Relaxed structures from a DFT study of La on Mo's site at the top of the slip by 1/2[11-1] on (112) in Mo (Im-3m)

They can include metastable forms and reference structures, such as a clean host or a free molecule. Learned potentials proposed many of the starting structures, and made any amorphous part.

A guest at one site (LaMo101), relaxed in r2SCAN with the slip held:
102
Lattice="0 -8.9119 0 8.1861 4.4559 0 0.6458 -2.228 22.0509" pbc="T T T"
Mo 0.91 -6.685 0.534
Mo 3.637 -6.685 0.535
Mo 0.91 -2.226 0.535
Mo 3.635 -2.228 0.534
Mo 6.37 -2.228 0.536
Mo 6.367 2.229 0.534
Mo 1.816 -4.457 1.813
Mo 4.547 -4.457 1.817
Mo 7.273 -4.456 1.815
Mo 1.823 0.001 1.821
Mo 4.551 0.001 1.818
Mo 7.277 0.001 1.816
Mo 2.731 -6.688 3.101
Mo 2.731 -2.224 3.1
Mo 5.453 -2.22 3.094
Mo 8.188 -2.229 3.097
Mo 5.454 2.221 3.097
Mo 8.187 2.229 3.095
Mo 0.906 -8.912 4.377
Mo 0.911 -4.455 4.376
Mo 3.636 -4.456 4.363
Mo 6.37 -4.457 4.379
Mo 3.634 0 4.409
Mo 6.372 0.001 4.39
Mo 7.268 -2.24 5.641
Mo 7.271 2.241 5.645
Mo 1.819 -6.686 5.662
Mo 4.555 -6.683 5.663
Mo 1.818 -2.227 5.661
Mo 4.556 -2.23 5.661
Mo 2.735 -4.456 6.902
Mo 5.418 -4.455 6.898
Mo 8.158 -4.455 6.938
Mo 2.741 -0.002 6.934
Mo 5.493 0.001 6.948
Mo 8.199 -0.001 6.934
Mo 3.675 -6.673 8.204
Mo 0.875 -6.63 8.186
Mo 0.874 -2.279 8.189
Mo 3.678 -2.239 8.2
Mo 6.365 -2.245 8.227
Mo 6.364 2.243 8.226
Mo 4.456 -4.458 9.505
Mo 6.998 -4.458 9.521
Mo 1.832 -4.448 9.475
Mo 4.816 0.001 9.517
Mo 7.374 -0.003 9.559
La 1.812 -8.914 9.742
Mo 4.304 -6.649 11.041
Mo 4.302 -2.264 11.037
Mo 7.026 -2.219 11.045
Mo 7.017 2.217 11.045
Mo 1.531 -6.495 11.116
Mo 1.525 -2.413 11.127
Mo 2.48 -4.456 12.332
Mo 5.204 -4.456 12.324
Mo 5.188 0 12.298
Mo 7.925 -4.455 12.366
Mo 7.897 -0.001 12.388
Mo 2.467 -8.912 12.463
Mo 0.638 -6.668 13.645
Mo 3.39 -6.678 13.642
Mo 6.097 -6.685 13.627
Mo 0.636 -2.243 13.646
Mo 3.389 -2.235 13.641
Mo 6.097 -2.227 13.625
Mo 1.562 -8.912 14.902
Mo 1.554 -4.456 14.916
Mo 4.283 -4.455 14.897
Mo 7.015 -4.455 14.893
Mo 4.292 0 14.897
Mo 6.998 -0.001 14.899
Mo 2.467 -6.685 16.186
Mo 5.196 -6.68 16.185
Mo 2.465 -2.227 16.186
Mo 5.195 -2.233 16.184
Mo 7.92 -2.231 16.184
Mo 7.919 2.231 16.184
Mo 0.643 -8.911 17.47
Mo 3.377 -8.912 17.462
Mo 0.643 -4.456 17.465
Mo 3.378 -4.456 17.47
Mo 6.105 -4.456 17.465
Mo 6.102 -0.001 17.462
Mo 1.556 -6.683 18.749
Mo 4.285 -6.682 18.747
Mo 7.013 -6.685 18.749
Mo 1.555 -2.23 18.748
Mo 4.283 -2.229 18.748
Mo 7.012 -2.227 18.748
Mo 2.465 -8.911 20.029
Mo 2.465 -4.456 20.027
Mo 5.196 -4.457 20.028
Mo 7.923 -4.456 20.025
Mo 5.192 0.001 20.027
Mo 7.92 -0.001 20.027
Mo 0.645 -6.684 21.306
Mo 3.375 -6.683 21.308
Mo 6.102 -6.683 21.306
Mo 0.647 -2.228 21.308
Mo 3.375 -2.228 21.308
Mo 6.102 -2.23 21.308

A guest at one site (LaMo101), relaxed in r2SCAN with the slip held:
102
Lattice="0 -8.9119 0 8.1861 4.4559 0 0.6458 -2.228 22.0509" pbc="T T T"
Mo 0.911 -6.684 0.538
Mo 3.641 -6.684 0.53
Mo 0.908 -2.228 0.533
Mo 3.638 -2.229 0.534
Mo 6.364 -2.228 0.533
Mo 6.367 2.229 0.532
Mo 1.82 -4.458 1.817
Mo 4.545 -4.459 1.814
Mo 7.278 -4.456 1.814
Mo 1.82 0.002 1.817
Mo 4.545 0.004 1.816
Mo 7.279 -0.001 1.815
Mo 2.722 -6.685 3.115
Mo 2.73 -2.229 3.094
Mo 5.463 -2.227 3.101
Mo 8.18 -2.228 3.092
Mo 5.462 2.228 3.106
Mo 8.188 2.229 3.096
Mo 0.909 -8.917 4.383
Mo 0.908 -4.451 4.384
Mo 3.643 -4.45 4.374
Mo 6.362 -4.452 4.375
Mo 3.644 -0.007 4.375
Mo 6.364 -0.003 4.375
Mo 1.831 -6.684 5.636
Mo 4.551 -6.683 5.661
Mo 1.821 -2.228 5.653
Mo 4.541 -2.227 5.657
Mo 7.268 -2.229 5.668
Mo 7.274 2.228 5.672
Mo 5.458 -4.453 6.93
Mo 8.162 -4.494 6.936
Mo 2.752 -4.433 6.923
Mo 2.751 -0.022 6.923
Mo 5.459 -0.003 6.93
Mo 8.162 0.038 6.937
Mo 3.73 -6.683 8.199
Mo 0.896 -2.228 8.223
Mo 3.662 -2.227 8.193
Mo 6.347 2.227 8.245
Mo 6.275 -2.23 8.255
La 0.919 -6.684 8.495
Mo 4.568 -4.457 9.534
Mo 4.563 -0.001 9.533
Mo 7.198 -4.556 9.567
Mo 1.879 -4.285 9.59
Mo 1.88 -0.167 9.585
Mo 7.2 0.099 9.571
Mo 4.335 -6.685 11.047
Mo 4.255 -2.227 11.016
Mo 1.555 -2.228 11.078
Mo 6.959 -2.232 11.09
Mo 7.023 2.229 11.093
Mo 1.577 -6.682 11.175
Mo 2.471 -8.906 12.341
Mo 2.471 -4.461 12.342
Mo 5.186 -4.459 12.326
Mo 7.923 -4.451 12.334
Mo 5.19 0.002 12.324
Mo 7.92 -0.004 12.334
Mo 0.645 -6.683 13.615
Mo 3.392 -6.685 13.632
Mo 6.105 -6.684 13.634
Mo 0.646 -2.228 13.641
Mo 3.365 -2.228 13.618
Mo 6.093 -2.228 13.6
Mo 1.556 -8.907 14.894
Mo 1.557 -4.46 14.893
Mo 4.287 -4.456 14.892
Mo 7.01 -4.452 14.887
Mo 4.285 -0.001 14.891
Mo 7.01 -0.004 14.889
Mo 2.462 -6.684 16.169
Mo 5.197 -6.684 16.176
Mo 2.468 -2.228 16.177
Mo 5.193 -2.228 16.172
Mo 7.916 -2.228 16.172
Mo 7.926 2.229 16.176
Mo 0.644 -8.912 17.458
Mo 3.376 -8.913 17.458
Mo 0.645 -4.456 17.458
Mo 3.376 -4.455 17.457
Mo 6.103 -4.456 17.458
Mo 6.104 -0.001 17.458
Mo 1.556 -6.683 18.739
Mo 4.283 -6.684 18.74
Mo 7.011 -6.684 18.742
Mo 1.556 -2.228 18.739
Mo 4.285 -2.228 18.74
Mo 7.013 -2.228 18.741
Mo 2.465 -8.913 20.021
Mo 2.465 -4.455 20.024
Mo 5.194 -4.456 20.022
Mo 7.926 -4.456 20.023
Mo 5.191 0 20.022
Mo 7.922 0 20.021
Mo 0.645 -6.685 21.302
Mo 3.373 -6.684 21.3
Mo 6.105 -6.683 21.301
Mo 0.646 -2.227 21.303
Mo 3.373 -2.228 21.302
Mo 6.105 -2.229 21.302

A guest at one site (LaMo101), relaxed in r2SCAN with the slip held:
102
Lattice="0 -8.9119 0 8.1861 4.4559 0 0.6458 -2.228 22.0509" pbc="T T T"
Mo 0.911 -6.685 0.528
Mo 3.64 -6.684 0.532
Mo 0.911 -2.228 0.528
Mo 3.641 -2.227 0.533
Mo 6.363 -2.225 0.531
Mo 6.364 2.224 0.531
Mo 1.822 -4.455 1.816
Mo 4.547 -4.457 1.812
Mo 7.272 -4.456 1.809
Mo 1.819 0.001 1.804
Mo 4.542 0 1.829
Mo 7.284 0 1.824
Mo 2.725 -6.677 3.101
Mo 2.725 -2.235 3.101
Mo 5.465 -2.232 3.094
Mo 8.183 -2.227 3.088
Mo 5.464 2.23 3.095
Mo 8.182 2.229 3.088
Mo 0.874 -8.913 4.346
Mo 0.917 -4.457 4.403
Mo 3.646 -4.456 4.383
Mo 6.365 -4.455 4.375
Mo 3.653 0 4.358
Mo 6.375 0.001 4.384
Mo 1.793 -6.642 5.664
Mo 4.579 -6.638 5.654
Mo 1.793 -2.271 5.663
Mo 4.579 -2.273 5.653
Mo 7.271 -2.225 5.674
Mo 7.272 2.226 5.675
Mo 5.477 -4.454 6.948
Mo 8.127 -4.456 6.948
Mo 8.164 0 6.948
Mo 2.724 -4.456 6.966
La 2.736 -0.002 7.049
Mo 5.516 0 6.969
Mo 0.863 -6.614 8.305
Mo 3.677 -6.632 8.283
Mo 0.86 -2.299 8.307
Mo 3.67 -2.279 8.286
Mo 6.38 -2.222 8.26
Mo 6.38 2.222 8.258
Mo 4.561 -4.456 9.505
Mo 7.25 -4.456 9.541
Mo 1.769 -8.907 9.588
Mo 1.784 -4.462 9.566
Mo 7.277 0 9.566
Mo 4.645 0.002 9.651
Mo 1.565 -6.676 11.078
Mo 4.256 -6.648 11.069
Mo 4.269 -2.264 11.068
Mo 1.569 -2.238 11.072
Mo 7.022 -2.224 11.053
Mo 7.023 2.227 11.051
Mo 2.476 -8.913 12.33
Mo 5.192 -4.456 12.317
Mo 7.917 -4.457 12.312
Mo 5.198 -0.001 12.318
Mo 7.927 0.002 12.332
Mo 2.452 -4.454 12.356
Mo 0.642 -6.689 13.622
Mo 3.379 -6.686 13.622
Mo 6.103 -6.682 13.614
Mo 0.642 -2.224 13.62
Mo 3.378 -2.226 13.622
Mo 6.103 -2.229 13.615
Mo 1.554 -8.913 14.882
Mo 1.555 -4.457 14.889
Mo 4.286 -4.456 14.886
Mo 7.012 -4.456 14.883
Mo 4.286 0.001 14.884
Mo 7.012 0 14.882
Mo 2.464 -6.684 16.171
Mo 5.194 -6.683 16.168
Mo 2.463 -2.228 16.17
Mo 5.194 -2.228 16.169
Mo 7.923 -2.229 16.168
Mo 7.922 2.228 16.168
Mo 0.646 -8.911 17.453
Mo 3.374 -8.912 17.452
Mo 0.644 -4.456 17.452
Mo 3.374 -4.456 17.453
Mo 6.104 -4.455 17.453
Mo 6.105 -0.001 17.451
Mo 1.556 -6.684 18.736
Mo 4.286 -6.684 18.736
Mo 7.012 -6.684 18.736
Mo 1.556 -2.228 18.737
Mo 4.284 -2.227 18.734
Mo 7.011 -2.228 18.738
Mo 2.466 -8.912 20.018
Mo 2.466 -4.455 20.018
Mo 5.192 -4.456 20.018
Mo 7.923 -4.456 20.017
Mo 5.192 -0.001 20.018
Mo 7.922 0 20.017
Mo 0.646 -6.684 21.299
Mo 3.373 -6.684 21.3
Mo 6.103 -6.684 21.298
Mo 0.644 -2.227 21.299
Mo 3.376 -2.228 21.302
Mo 6.105 -2.229 21.297

A guest at one site (LaMo101), relaxed in r2SCAN with the slip held:
102
Lattice="0 -8.9119 0 8.1861 4.4559 0 0.6458 -2.228 22.0509" pbc="T T T"
La 0.909 -6.686 0.542
Mo 3.688 -6.684 0.549
Mo 0.91 -2.228 0.544
Mo 3.663 -2.228 0.542
Mo 6.317 -2.227 0.54
Mo 6.342 2.228 0.546
Mo 4.556 -4.453 1.848
Mo 4.555 -0.002 1.848
Mo 7.238 -4.51 1.873
Mo 1.849 -4.406 1.862
Mo 1.85 -0.05 1.862
Mo 7.238 0.053 1.873
Mo 2.721 -2.228 3.119
Mo 5.448 -2.228 3.136
Mo 5.453 2.228 3.149
Mo 8.176 2.228 3.144
Mo 2.771 -6.684 3.198
Mo 8.174 -2.228 3.18
Mo 0.911 -8.922 4.431
Mo 3.644 -4.455 4.439
Mo 6.359 -4.461 4.435
Mo 0.912 -4.446 4.431
Mo 3.643 -0.001 4.44
Mo 6.359 0.005 4.435
Mo 1.82 -6.684 5.725
Mo 4.554 -6.683 5.724
Mo 1.817 -2.227 5.711
Mo 4.542 -2.228 5.702
Mo 7.28 -2.228 5.695
Mo 7.275 2.228 5.716
Mo 2.727 -4.455 6.985
Mo 5.46 -4.451 6.983
Mo 8.186 -4.457 6.98
Mo 2.727 -0.001 6.985
Mo 5.46 -0.005 6.983
Mo 8.185 0 6.979
Mo 0.904 -6.683 8.261
Mo 3.641 -6.684 8.266
Mo 0.912 -2.229 8.267
Mo 3.64 -2.228 8.267
Mo 6.366 -2.228 8.27
Mo 6.367 2.228 8.269
Mo 1.821 -8.911 9.541
Mo 1.817 -4.458 9.541
Mo 4.547 -4.457 9.543
Mo 7.277 -4.453 9.544
Mo 4.547 0.001 9.545
Mo 7.277 -0.002 9.546
Mo 1.554 -6.684 11.038
Mo 4.285 -6.685 11.04
Mo 1.554 -2.229 11.038
Mo 4.287 -2.227 11.04
Mo 7.012 -2.229 11.042
Mo 7.013 2.23 11.038
Mo 2.464 -8.913 12.312
Mo 2.466 -4.456 12.315
Mo 5.193 -4.457 12.315
Mo 7.924 -4.455 12.315
Mo 5.192 0.001 12.317
Mo 7.923 0.001 12.315
Mo 0.647 -6.685 13.598
Mo 3.372 -6.685 13.597
Mo 6.104 -6.684 13.597
Mo 0.647 -2.227 13.596
Mo 3.373 -2.228 13.595
Mo 6.104 -2.228 13.597
Mo 1.559 -8.912 14.866
Mo 1.554 -4.456 14.864
Mo 4.284 -4.455 14.862
Mo 7.011 -4.456 14.864
Mo 4.285 0 14.862
Mo 7.012 0 14.865
Mo 5.191 -6.688 16.147
Mo 2.465 -2.228 16.15
Mo 5.191 -2.224 16.146
Mo 7.924 -2.227 16.144
Mo 7.924 2.227 16.144
Mo 2.466 -6.683 16.15
Mo 0.645 -8.912 17.419
Mo 3.371 -8.912 17.449
Mo 0.648 -4.456 17.435
Mo 3.375 -4.456 17.43
Mo 6.097 -4.456 17.423
Mo 6.111 0 17.443
Mo 1.554 -6.675 18.715
Mo 4.291 -6.679 18.711
Mo 7.007 -6.684 18.706
Mo 1.553 -2.237 18.714
Mo 4.292 -2.234 18.71
Mo 7.008 -2.227 18.705
Mo 7.879 -4.456 19.944
Mo 2.479 -8.913 19.961
Mo 2.474 -4.456 20.002
Mo 5.197 -4.456 19.994
Mo 5.204 0.001 20.007
Mo 7.93 0 20.025
Mo 6.095 -6.685 21.294
Mo 3.414 -6.63 21.268
Mo 3.414 -2.281 21.266
Mo 6.095 -2.227 21.293
Mo 8.8 -2.179 21.279
Mo 8.801 2.179 21.279

A guest at one site (LaMo101), relaxed in r2SCAN with the slip held:
102
Lattice="0 -8.9119 0 8.1861 4.4559 0 0.6458 -2.228 22.0509" pbc="T T T"
Mo 0.941 -6.733 0.574
Mo 3.646 -6.685 0.561
Mo 6.328 -2.282 0.586
Mo 0.941 -2.179 0.573
Mo 3.646 -2.227 0.561
Mo 6.328 2.281 0.587
Mo 1.812 0 1.831
Mo 4.539 0 1.849
Mo 1.861 -4.456 1.909
Mo 4.545 -4.456 1.862
Mo 7.267 -4.457 1.856
Mo 7.263 0.001 1.892
Mo 5.451 -2.232 3.146
Mo 8.188 -2.237 3.144
Mo 5.45 2.233 3.148
Mo 8.188 2.237 3.144
Mo 2.733 -6.685 3.152
Mo 2.735 -2.227 3.151
Mo 0.907 -8.912 4.423
Mo 0.912 -4.456 4.439
Mo 3.645 -4.455 4.434
Mo 6.366 -4.456 4.429
Mo 3.63 -0.001 4.415
Mo 6.37 -0.001 4.411
Mo 1.818 -6.684 5.712
Mo 4.549 -6.688 5.711
Mo 1.817 -2.227 5.713
Mo 4.55 -2.224 5.712
Mo 7.277 -2.228 5.707
Mo 7.276 2.228 5.708
Mo 2.731 -4.456 6.978
Mo 5.459 -4.457 6.977
Mo 8.187 -4.456 6.976
Mo 2.729 0 6.977
Mo 5.456 0.001 6.98
Mo 8.182 -0.001 6.975
Mo 0.909 -6.682 8.262
Mo 3.637 -6.684 8.263
Mo 0.908 -2.23 8.262
Mo 3.641 -2.228 8.262
Mo 6.367 -2.226 8.264
Mo 6.367 2.227 8.265
Mo 1.816 -8.915 9.534
Mo 1.818 -4.453 9.535
Mo 4.552 -4.456 9.536
Mo 7.279 -4.455 9.531
Mo 4.546 0 9.538
Mo 7.276 0.001 9.541
Mo 1.556 -6.685 11.03
Mo 4.286 -6.683 11.032
Mo 1.553 -2.229 11.039
Mo 4.28 -2.228 11.034
Mo 7.014 -2.231 11.036
Mo 7.016 2.232 11.036
Mo 2.465 -8.911 12.306
Mo 2.464 -4.458 12.307
Mo 5.191 -4.456 12.308
Mo 7.924 -4.453 12.308
Mo 5.195 0 12.307
Mo 7.923 -0.002 12.309
Mo 0.65 -6.683 13.595
Mo 3.376 -6.685 13.59
Mo 6.103 -6.684 13.593
Mo 0.645 -2.228 13.595
Mo 3.373 -2.227 13.593
Mo 6.1 -2.228 13.592
Mo 1.556 -8.912 14.862
Mo 1.555 -4.456 14.863
Mo 4.282 -4.46 14.859
Mo 7.015 -4.457 14.857
Mo 4.283 0.004 14.859
Mo 7.014 0.001 14.858
Mo 2.466 -2.228 16.142
Mo 5.187 -2.229 16.136
Mo 7.92 -2.228 16.131
Mo 7.925 2.228 16.147
Mo 2.462 -6.683 16.16
Mo 5.202 -6.683 16.155
Mo 0.643 -8.921 17.427
Mo 3.382 -8.916 17.423
Mo 3.381 -4.452 17.424
Mo 6.097 -4.457 17.42
Mo 0.644 -4.447 17.427
Mo 6.099 0.001 17.419
Mo 1.569 -6.685 18.678
Mo 4.293 -6.684 18.721
Mo 7.02 -6.684 18.739
Mo 1.564 -2.227 18.715
Mo 4.287 -2.228 18.708
Mo 6.97 -2.228 18.661
Mo 2.504 -8.965 19.983
Mo 5.186 -4.457 20.009
Mo 7.891 -4.505 19.997
Mo 2.503 -4.402 19.984
Mo 5.186 0.001 20.009
Mo 7.891 0.049 19.996
La 0.646 -6.684 21.311
Mo 3.426 -6.684 21.313
Mo 6.079 -6.684 21.312
Mo 0.646 -2.228 21.311
Mo 3.398 -2.228 21.309
Mo 6.052 -2.228 21.308
